Relaxed crystal structures

KUVO6 (Cmme), relaxed in r2SCAN:
{"group": "Cmme", "cell": {"a": 10.038, "b": 10.609, "c": 6.705}, "sites": [["K", "4d", 0, 0, 0.5], ["U", "4g", 0, 0.25, 0.1275], ["V", "4a", 0.25, 0, 0], ["O", "4g", 0, 0.25, 0.3973], ["O", "4g", 0, 0.25, 0.8594], ["O", "16o", 0.1517, 0.0918, 0.1492]]}

KUVO6 (Cmme), relaxed in r2SCANh:
{"group": "Cmme", "cell": {"a": 10.006, "b": 10.615, "c": 6.667}, "sites": [["K", "4d", 0, 0, 0.5], ["U", "4g", 0, 0.25, 0.1277], ["V", "4a", 0.25, 0, 0], ["O", "4g", 0, 0.25, 0.3967], ["O", "4g", 0, 0.25, 0.8603], ["O", "16o", 0.1519, 0.0915, 0.1492]]}

CsUTaS6 (Cmme), relaxed in r2SCAN:
{"group": "Cmme", "cell": {"a": 12.347, "b": 13.058, "c": 8.596}, "sites": [["Cs", "4d", 0, 0, 0.5], ["U", "4g", 0, 0.25, 0.1308], ["Ta", "4a", 0.25, 0, 0], ["S", "4g", 0, 0.25, 0.4046], ["S", "4g", 0, 0.25, 0.8609], ["S", "16o", 0.1495, 0.0998, 0.1613]]}

KUTaO6 (Cmme), relaxed in r2SCAN:
{"group": "Cmme", "cell": {"a": 10.408, "b": 10.834, "c": 6.813}, "sites": [["K", "4d", 0, 0, 0.5], ["U", "4g", 0, 0.25, 0.1462], ["Ta", "4a", 0.25, 0, 0], ["O", "4g", 0, 0.25, 0.4123], ["O", "4g", 0, 0.25, 0.8812], ["O", "16o", 0.1472, 0.0958, 0.1606]]}

KUNbO6 (Pbcm), relaxed in r2SCAN:
{"group": "Pbcm", "cell": {"a": 6.827, "b": 10.657, "c": 10.317}, "sites": [["K", "4d", 0.081, 0.1957, 0.25], ["U", "4d", 0.3489, 0.4989, 0.25], ["Nb", "4c", 0.5666, 0.25, 0], ["O", "4d", 0.0921, 0.4539, 0.25], ["O", "4d", 0.397, 0.0498, 0.25], ["O", "8e", 0.2751, 0.6502, 0.1029], ["O", "8e", 0.4057, 0.1516, 0.6018]]}
